Relaxed structures: Sc7Te

In Sc7Te, one Te atom in 4 was replaced by P, Cl or Br. All runs used one cell of 32 atoms, in which the atoms and the lattice relaxed.

Sc7Te (Cmcm), relaxed in r2SCAN+rVV10:
{"group": "Cmcm", "cell": {"a": 3.603, "b": 11.512, "c": 18.62}, "sites": [["Sc", "4c", 0, 0.0658, 0.75], ["Sc", "8f", 0, 0.1442, 0.5126], ["Sc", "8f", 0, 0.2525, 0.1445], ["Sc", "8f", 0, 0.483, 0.6072], ["Te", "4c", 0, 0.3549, 0.75]]}

P substituting for Te in Sc7Te (Cmcm), 1 in 4, relaxed in r2SCAN:
32
Lattice="-1.8191 5.7482 0 7.2703 -0.0019 0 -3.6351 0.001 -18.3668" pbc="T T T"
Sc -3.602 1.655 -18.082
Sc -0.033 1.704 -18.024
Sc 0.021 5.524 -16.412
Sc -3.663 5.538 -16.287
Sc -1.975 2.89 -15.562
Sc 1.974 2.863 -15.553
Sc 3.698 0.543 -13.775
Sc -0.068 0.629 -13.775
Te -0.007 4.009 -13.775
P -3.628 4.22 -13.775
Sc -1.975 2.89 -11.988
Sc 1.974 2.863 -11.997
Sc -3.663 5.538 -11.263
Sc 0.021 5.524 -11.138
Sc -0.033 1.704 -9.526
Sc 3.668 1.653 -9.468
Sc -1.878 4.107 -9.002
Sc 1.876 4.068 -8.995
Sc 1.809 0.21 -7.3
Sc 5.463 0.21 -7.242
Sc -0.011 2.912 -6.561
Sc 3.646 2.912 -6.542
Te 1.817 1.678 -4.608
Te 5.453 1.677 -4.575
Sc -1.818 5.009 -4.584
Sc 1.817 5.008 -4.599
Sc 0.011 2.913 -2.641
Sc 3.625 2.911 -2.622
Sc 1.828 0.211 -1.941
Sc 5.444 0.209 -1.884
Sc 1.757 4.106 -0.181
Sc 5.511 4.067 -0.188

P substituting for Te in Sc7Te (Cmcm), 1 in 4, relaxed in PBEsol (doubtful: it relaxed to a cell whose proportions differ from the given one's by over 8%):
32
Lattice="-1.7776 5.6285 0 7.1004 -0.0031 0 -3.5502 0.0016 -18.3621" pbc="T T T"
Sc -3.516 1.596 -18.084
Sc -0.034 1.644 -18.032
Sc 0.02 5.409 -16.36
Sc -3.579 5.41 -16.234
Sc -1.919 2.833 -15.588
Sc 1.915 2.805 -15.576
Sc -0.061 0.643 -13.772
Sc 3.605 0.592 -13.772
Te -0.007 3.924 -13.772
P -3.547 4.112 -13.772
Sc -1.919 2.833 -11.955
Sc 1.915 2.805 -11.968
Sc -3.579 5.41 -11.309
Sc 0.02 5.409 -11.183
Sc -0.034 1.644 -9.511
Sc 3.584 1.593 -9.459
Sc -1.83 4.047 -9.008
Sc 1.827 4.006 -9.003
Sc 1.765 0.211 -7.249
Sc 5.336 0.21 -7.192
Sc -0.01 2.844 -6.586
Sc 3.561 2.842 -6.57
Te 1.775 1.658 -4.607
Te 5.326 1.656 -4.574
Sc -1.776 4.872 -4.584
Sc 1.774 4.87 -4.597
Sc 0.011 2.844 -2.611
Sc 3.54 2.842 -2.595
Sc 1.786 0.211 -1.989
Sc 5.316 0.209 -1.932
Sc 1.72 4.045 -0.173
Sc 5.377 4.004 -0.178

Cl substituting for Te in Sc7Te (Cmcm), 1 in 4, relaxed in r2SCAN:
32
Lattice="-1.7835 5.7904 0 7.1647 0.0095 0 -3.5823 -0.0047 -18.5516" pbc="T T T"
Sc -3.593 1.686 -18.307
Sc 0.017 1.694 -18.271
Sc -3.579 5.625 -16.589
Sc 0.021 5.599 -16.527
Sc -1.86 2.839 -15.821
Sc 1.859 2.875 -15.817
Sc 3.657 0.568 -13.914
Sc -0.033 0.79 -13.914
Cl -3.6 4.054 -13.914
Te -0.031 4.054 -13.914
Sc -1.86 2.839 -12.007
Sc 1.859 2.875 -12.01
Sc 0.021 5.599 -11.3
Sc -3.579 5.625 -11.239
Sc 0.017 1.694 -9.557
Sc 3.572 1.696 -9.52
Sc -1.784 4.123 -9.09
Sc 1.798 4.136 -9.083
Sc 1.79 0.201 -7.306
Sc 5.379 0.213 -7.311
Sc 0.005 2.936 -6.618
Sc 3.584 2.95 -6.608
Te 1.795 1.693 -4.637
Te 5.377 1.698 -4.639
Sc -1.783 5.042 -4.639
Sc 1.799 5.047 -4.637
Sc 0.002 2.945 -2.668
Sc 3.587 2.941 -2.658
Sc 1.796 0.208 -1.965
Sc 5.373 0.206 -1.97
Sc 1.799 4.128 -0.186
Sc 5.38 4.141 -0.193

Cl substituting for Te in Sc7Te (Cmcm), 1 in 4, relaxed in PBEsol (doubtful: it relaxed to a cell whose proportions differ from the given one's by over 8%):
32
Lattice="-1.7465 5.6645 0 7.004 0.0056 0 -3.502 -0.0028 -18.5275" pbc="T T T"
Sc -3.502 1.622 -18.275
Sc 0.003 1.636 -18.243
Sc -3.5 5.49 -16.496
Sc 0.014 5.467 -16.468
Sc -1.823 2.797 -15.817
Sc 1.816 2.818 -15.805
Sc 3.558 0.6 -13.896
Sc -0.024 0.786 -13.896
Cl -3.52 3.967 -13.896
Te -0.031 3.958 -13.896
Sc -1.823 2.797 -11.974
Sc 1.816 2.818 -11.986
Sc -3.5 5.49 -11.296
Sc 0.014 5.467 -11.324
Sc 0.003 1.636 -9.548
Sc 3.502 1.628 -9.516
Sc -1.752 4.062 -9.079
Sc 1.761 4.062 -9.079
Sc 1.752 0.206 -7.256
Sc 5.257 0.213 -7.251
Sc 0.004 2.863 -6.638
Sc 3.506 2.871 -6.629
Te 1.755 1.67 -4.633
Te 5.257 1.673 -4.631
Sc -1.744 4.897 -4.632
Sc 1.758 4.9 -4.632
Sc 0.004 2.868 -2.634
Sc 3.506 2.865 -2.626
Sc 1.755 0.211 -2.013
Sc 5.254 0.209 -2.008
Sc 1.751 4.065 -0.184
Sc 5.263 4.065 -0.185

Br substituting for Te in Sc7Te (Cmcm), 1 in 4, relaxed in r2SCAN:
32
Lattice="-1.7893 5.7934 0 7.1718 0.0044 0 -3.5859 -0.0022 -18.6227" pbc="T T T"
Sc -3.593 1.681 -18.386
Sc 0.01 1.682 -18.368
Sc -3.584 5.622 -16.649
Sc 0.009 5.602 -16.603
Sc -1.823 2.845 -15.916
Sc 1.823 2.868 -15.915
Sc 3.606 0.659 -13.967
Sc -0.005 0.796 -13.967
Br -3.586 4.077 -13.967
Te -0.017 4.077 -13.967
Sc -1.823 2.845 -12.018
Sc 1.823 2.868 -12.019
Sc -3.584 5.622 -11.285
Sc 0.009 5.602 -11.331
Sc 0.01 1.682 -9.566
Sc 3.579 1.685 -9.549
Sc -1.786 4.124 -9.106
Sc 1.792 4.133 -9.102
Sc 1.793 0.196 -7.32
Sc 5.38 0.202 -7.326
Sc 0.003 2.933 -6.634
Sc 3.586 2.94 -6.629
Te 1.794 1.687 -4.654
Te 5.38 1.69 -4.657
Sc -1.789 5.038 -4.657
Sc 1.797 5.04 -4.654
Sc 0 2.937 -2.682
Sc 3.589 2.935 -2.677
Sc 1.794 0.2 -1.985
Sc 5.379 0.198 -1.991
Sc 1.8 4.127 -0.205
Sc 5.378 4.135 -0.209

Br substituting for Te in Sc7Te (Cmcm), 1 in 4, relaxed in PBEsol (doubtful: it relaxed to a cell whose proportions differ from the given one's by over 8%):
32
Lattice="-1.7513 5.6663 0 7.0109 0.0018 0 -3.5055 -0.0009 -18.6059" pbc="T T T"
Sc -3.506 1.619 -18.365
Sc 0.001 1.624 -18.349
Sc -3.505 5.488 -16.571
Sc 0.005 5.469 -16.547
Sc -1.786 2.8 -15.921
Sc 1.782 2.812 -15.915
Sc 3.518 0.686 -13.954
Sc -0.002 0.796 -13.954
Br -3.509 3.97 -13.954
Te -0.016 3.978 -13.954
Sc -1.786 2.8 -11.988
Sc 1.782 2.812 -11.994
Sc 0.005 5.469 -11.361
Sc -3.505 5.488 -11.337
Sc 0.001 1.624 -9.559
Sc 3.505 1.621 -9.544
Sc -1.751 4.061 -9.1
Sc 1.755 4.061 -9.1
Sc 1.754 0.202 -7.271
Sc 5.259 0.205 -7.27
Sc 0.002 2.859 -6.656
Sc 3.507 2.863 -6.652
Te 1.755 1.666 -4.652
Te 5.26 1.667 -4.651
Sc -1.75 4.894 -4.652
Sc 1.755 4.895 -4.651
Sc 0.001 2.862 -2.651
Sc 3.508 2.86 -2.647
Sc 1.753 0.204 -2.033
Sc 5.259 0.203 -2.032
Sc 1.754 4.062 -0.203
Sc 5.26 4.062 -0.203

Br substituting for Te in Sc7Te (Cmcm), 1 in 4, relaxed in r2SCAN+rVV10:
32
Lattice="-1.7833 5.7696 0 7.1472 0.0043 0 -3.5736 -0.0021 -18.5751" pbc="T T T"
Sc -3.58 1.673 -18.337
Sc 0.009 1.675 -18.32
Sc -3.571 5.598 -16.599
Sc 0.008 5.578 -16.558
Sc -1.818 2.836 -15.875
Sc 1.818 2.858 -15.873
Sc 3.595 0.659 -13.931
Sc -0.008 0.793 -13.931
Br -3.573 4.062 -13.931
Te -0.017 4.061 -13.931
Sc -1.818 2.836 -11.988
Sc 1.818 2.858 -11.99
Sc -3.571 5.598 -11.263
Sc 0.008 5.578 -11.305
Sc 0.009 1.675 -9.543
Sc 3.567 1.677 -9.526
Sc -1.781 4.109 -9.083
Sc 1.787 4.117 -9.08
Sc 1.787 0.196 -7.299
Sc 5.362 0.202 -7.304
Sc 0.003 2.919 -6.618
Sc 3.574 2.926 -6.614
Te 1.788 1.68 -4.643
Te 5.362 1.682 -4.645
Sc -1.783 5.013 -4.645
Sc 1.79 5.015 -4.643
Sc 0 2.924 -2.674
Sc 3.576 2.921 -2.669
Sc 1.788 0.2 -1.983
Sc 5.36 0.198 -1.988
Sc 1.793 4.112 -0.204
Sc 5.361 4.12 -0.208
